Relaxed surfaces of TiSnS3 (Pnma)

Miller indices refer to the conventional cell with roughly a = 9.0 Å, b = 3.6 Å, c = 13.4 Å. A slab's termination, or an adsorbate's site, needn't be the most stable one. Unless it was free, the lattice is the bulk crystal's, which may come from another functional.

A (001) slab with H added as an adsorbate (1 H, 24 S, 8 Sn and 8 Ti atoms, net moment 1 μB), relaxed in r2SCAN+rVV10 with the first 20 atoms held:
41
Lattice="7.1264 0 0 0 8.9708 0 0 0 27.1836" pbc="T T F"
S 2.672 6.599 6.062
S 6.236 6.599 6.062
Sn 0.891 4.91 6.851
Sn 4.454 4.91 6.851
S 0.891 0.171 7.514
S 4.454 0.171 7.514
Ti 2.672 7.626 8.218
Ti 6.236 7.626 8.218
S 2.672 2.881 8.888
S 6.236 2.881 8.888
S 0.891 6.147 9.094
S 4.454 6.147 9.094
Ti 0.891 1.375 9.606
Ti 4.454 1.375 9.606
S 2.672 8.829 10.361
S 6.236 8.829 10.361
Sn 2.672 4.044 11.334
Sn 6.236 4.044 11.334
S 0.891 2.275 11.872
S 4.454 2.275 11.872
S 0.89 6.797 12.755
S 4.452 6.801 12.817
Sn 2.673 8.577 13.378
Sn 6.232 8.576 13.381
S 2.666 4.311 14.344
S 6.238 4.309 14.343
Ti 0.897 5.983 14.945
Ti 4.46 5.756 15.02
S 4.453 1.493 15.613
S 0.887 1.708 15.624
S 2.645 7.348 15.775
S 6.257 7.345 15.775
Ti 2.855 3.039 16.508
Ti 6.048 3.037 16.509
S 0.889 4.57 17.074
S 4.45 4.697 17.196
Sn 0.887 0.399 17.783
Sn 4.451 0.344 17.94
H 0.891 5.29 18.211
S 2.683 2.06 18.671
S 6.219 2.062 18.672

A (001) slab with H added as an adsorbate (1 H, 24 S, 8 Sn and 8 Ti atoms, net moment 1 μB), relaxed in r2SCAN+rVV10 with the first 20 atoms held:
41
Lattice="7.1264 0 0 0 8.9708 0 0 0 27.1836" pbc="T T F"
S 2.672 6.599 6.062
S 6.236 6.599 6.062
Sn 0.891 4.91 6.851
Sn 4.454 4.91 6.851
S 0.891 0.171 7.514
S 4.454 0.171 7.514
Ti 2.672 7.626 8.218
Ti 6.236 7.626 8.218
S 2.672 2.881 8.888
S 6.236 2.881 8.888
S 0.891 6.147 9.094
S 4.454 6.147 9.094
Ti 0.891 1.375 9.606
Ti 4.454 1.375 9.606
S 2.672 8.829 10.361
S 6.236 8.829 10.361
Sn 2.672 4.044 11.334
Sn 6.236 4.044 11.334
S 0.891 2.275 11.872
S 4.454 2.275 11.872
S 0.879 6.752 12.808
S 4.483 6.78 12.863
Sn 2.674 8.531 13.311
Sn 6.259 8.577 13.286
S 2.656 4.325 14.309
S 6.214 4.316 14.355
Ti 0.868 5.84 15.066
Ti 4.396 5.787 15.113
S 4.403 1.673 15.64
S 0.941 1.652 15.657
S 2.65 7.354 15.769
S 6.261 7.438 15.818
Ti 6.244 3.029 16.502
Ti 2.709 3.308 16.453
S 0.853 4.673 17.191
S 4.501 4.669 17.241
Sn 0.676 8.87 17.468
Sn 4.248 0.405 17.86
S 6.264 1.83 18.559
S 2.631 2.264 18.797
H 3.652 2.95 19.341

A (001) slab with H added as an adsorbate (1 H, 24 S, 8 Sn and 8 Ti atoms, net moment 1 μB), relaxed in r2SCAN+rVV10 with the first 20 atoms held:
41
Lattice="7.1264 0 0 0 8.9708 0 0 0 27.1836" pbc="T T F"
S 2.672 6.599 6.062
S 6.236 6.599 6.062
Sn 0.891 4.91 6.851
Sn 4.454 4.91 6.851
S 0.891 0.171 7.514
S 4.454 0.171 7.514
Ti 2.672 7.626 8.218
Ti 6.236 7.626 8.218
S 2.672 2.881 8.888
S 6.236 2.881 8.888
S 0.891 6.147 9.094
S 4.454 6.147 9.094
Ti 0.891 1.375 9.606
Ti 4.454 1.375 9.606
S 2.672 8.829 10.361
S 6.236 8.829 10.361
Sn 2.672 4.044 11.334
Sn 6.236 4.044 11.334
S 0.891 2.275 11.872
S 4.454 2.275 11.872
S 0.891 6.787 12.838
S 4.455 6.754 12.835
Sn 2.682 8.549 13.373
Sn 6.227 8.55 13.374
S 2.654 4.348 14.324
S 6.255 4.348 14.324
Ti 0.892 5.913 15.103
Ti 4.454 5.891 15.082
S 4.453 1.722 15.619
S 0.89 1.644 15.656
S 2.685 7.406 15.816
S 6.222 7.406 15.816
Ti 2.733 3.287 16.421
Ti 6.177 3.289 16.422
S 0.89 4.699 17.203
S 4.454 4.694 17.26
Sn 4.453 0.338 17.788
Sn 0.891 0.738 17.896
H 0.891 8.066 18.355
S 2.724 2.071 18.689
S 6.182 2.07 18.689

A (001) slab with H added as an adsorbate (1 H, 24 S, 8 Sn and 8 Ti atoms, net moment 1 μB), relaxed in r2SCAN+rVV10 with the first 20 atoms held:
41
Lattice="7.1264 0 0 0 8.9708 0 0 0 27.1836" pbc="T T F"
S 2.672 6.599 6.062
S 6.236 6.599 6.062
Sn 0.891 4.91 6.851
Sn 4.454 4.91 6.851
S 0.891 0.171 7.514
S 4.454 0.171 7.514
Ti 2.672 7.626 8.218
Ti 6.236 7.626 8.218
S 2.672 2.881 8.888
S 6.236 2.881 8.888
S 0.891 6.147 9.094
S 4.454 6.147 9.094
Ti 0.891 1.375 9.606
Ti 4.454 1.375 9.606
S 2.672 8.829 10.361
S 6.236 8.829 10.361
Sn 2.672 4.044 11.334
Sn 6.236 4.044 11.334
S 0.891 2.275 11.872
S 4.454 2.275 11.872
S 0.898 6.755 12.796
S 4.441 6.769 12.789
Sn 6.244 8.538 13.295
Sn 2.662 8.55 13.346
S 6.215 4.331 14.341
S 2.699 4.329 14.375
Ti 4.429 5.962 15.026
Ti 0.844 5.808 15.055
S 0.765 1.493 15.611
S 4.396 1.749 15.617
S 6.239 7.383 15.745
S 2.674 7.378 15.77
Ti 2.389 2.93 16.345
Ti 6.28 3.159 16.527
S 0.947 4.67 17.169
S 4.728 4.972 17.359
Sn 4.415 0.411 17.782
H 3.572 4.435 17.818
Sn 0.826 0.379 17.973
S 2.623 2.106 18.582
S 6.184 2.09 18.675

A (001) slab with H added as an adsorbate (1 H, 24 S, 8 Sn and 8 Ti atoms, net moment 1 μB), relaxed in HSE06+D4 with the first 20 atoms held:
41
Lattice="7.1264 0 0 0 8.9708 0 0 0 27.1836" pbc="T T F"
S 2.672 6.599 6.062
S 6.236 6.599 6.062
Sn 0.891 4.91 6.851
Sn 4.454 4.91 6.851
S 0.891 0.171 7.514
S 4.454 0.171 7.514
Ti 2.672 7.626 8.218
Ti 6.236 7.626 8.218
S 2.672 2.881 8.888
S 6.236 2.881 8.888
S 0.891 6.147 9.094
S 4.454 6.147 9.094
Ti 0.891 1.375 9.606
Ti 4.454 1.375 9.606
S 2.672 8.829 10.361
S 6.236 8.829 10.361
Sn 2.672 4.044 11.334
Sn 6.236 4.044 11.334
S 0.891 2.275 11.872
S 4.454 2.275 11.872
S 0.891 6.799 12.718
S 4.454 6.76 12.765
Sn 2.688 8.558 13.348
Sn 6.22 8.558 13.349
S 2.636 4.319 14.285
S 6.273 4.319 14.285
Ti 4.455 5.774 14.946
Ti 0.892 5.99 14.886
S 4.454 1.525 15.465
S 0.891 1.631 15.463
S 2.671 7.337 15.733
S 6.238 7.336 15.733
Ti 2.797 3.002 16.344
Ti 6.112 3.002 16.344
S 0.891 4.549 16.976
S 4.454 4.567 17.072
Sn 0.891 0.319 17.632
Sn 4.454 0.322 17.759
H 0.891 5.119 18.193
S 2.665 2.031 18.48
S 6.244 2.031 18.48

A (001) slab (24 S, 8 Sn and 8 Ti atoms), relaxed in HSE06+D4 with the first 20 atoms held:
40
Lattice="7.1264 0 0 0 8.9708 0 0 0 27.1836" pbc="T T F"
S 2.672 6.599 6.062
S 6.236 6.599 6.062
Sn 0.891 4.91 6.851
Sn 4.454 4.91 6.851
S 0.891 0.171 7.514
S 4.454 0.171 7.514
Ti 2.672 7.626 8.218
Ti 6.236 7.626 8.218
S 2.672 2.881 8.888
S 6.236 2.881 8.888
S 0.891 6.147 9.094
S 4.454 6.147 9.094
Ti 0.891 1.375 9.606
Ti 4.454 1.375 9.606
S 2.672 8.829 10.361
S 6.236 8.829 10.361
Sn 2.672 4.044 11.334
Sn 6.236 4.044 11.334
S 0.891 2.275 11.872
S 4.454 2.275 11.872
S 0.891 6.76 12.777
S 4.454 6.76 12.777
Sn 2.672 8.534 13.321
Sn 6.236 8.534 13.321
S 2.672 4.353 14.263
S 6.236 4.353 14.263
Ti 0.891 5.857 15.002
Ti 4.454 5.857 15.002
S 0.891 1.698 15.476
S 4.454 1.698 15.476
S 2.672 7.332 15.74
S 6.236 7.332 15.74
Ti 2.672 3.14 16.382
Ti 6.236 3.14 16.382
S 0.891 4.642 17.076
S 4.454 4.642 17.076
Sn 0.891 0.417 17.684
Sn 4.454 0.417 17.684
S 2.672 2.102 18.494
S 6.236 2.102 18.494

A (001) slab with H added as an adsorbate (1 H, 24 S, 8 Sn and 8 Ti atoms, net moment 1 μB), relaxed in HSE06+D4 with the first 20 atoms held:
41
Lattice="7.1264 0 0 0 8.9708 0 0 0 27.1836" pbc="T T F"
S 2.672 6.599 6.062
S 6.236 6.599 6.062
Sn 0.891 4.91 6.851
Sn 4.454 4.91 6.851
S 0.891 0.171 7.514
S 4.454 0.171 7.514
Ti 2.672 7.626 8.218
Ti 6.236 7.626 8.218
S 2.672 2.881 8.888
S 6.236 2.881 8.888
S 0.891 6.147 9.094
S 4.454 6.147 9.094
Ti 0.891 1.375 9.606
Ti 4.454 1.375 9.606
S 2.672 8.829 10.361
S 6.236 8.829 10.361
Sn 2.672 4.044 11.334
Sn 6.236 4.044 11.334
S 0.891 2.275 11.872
S 4.454 2.275 11.872
S 0.89 6.818 12.736
S 4.452 6.843 12.802
Sn 2.662 8.607 13.401
Sn 6.243 8.608 13.398
S 6.234 4.348 14.284
S 2.67 4.35 14.287
Ti 4.463 5.789 14.942
Ti 0.893 6 14.89
S 4.451 1.511 15.504
S 0.887 1.752 15.53
S 6.257 7.33 15.749
S 2.641 7.332 15.751
Ti 6.023 3.048 16.417
Ti 2.877 3.051 16.415
S 0.886 4.546 16.977
S 4.452 4.701 17.111
Sn 0.889 0.427 17.671
Sn 4.449 0.349 17.831
H 0.887 5.274 18.107
S 2.693 2.072 18.559
S 6.208 2.069 18.559
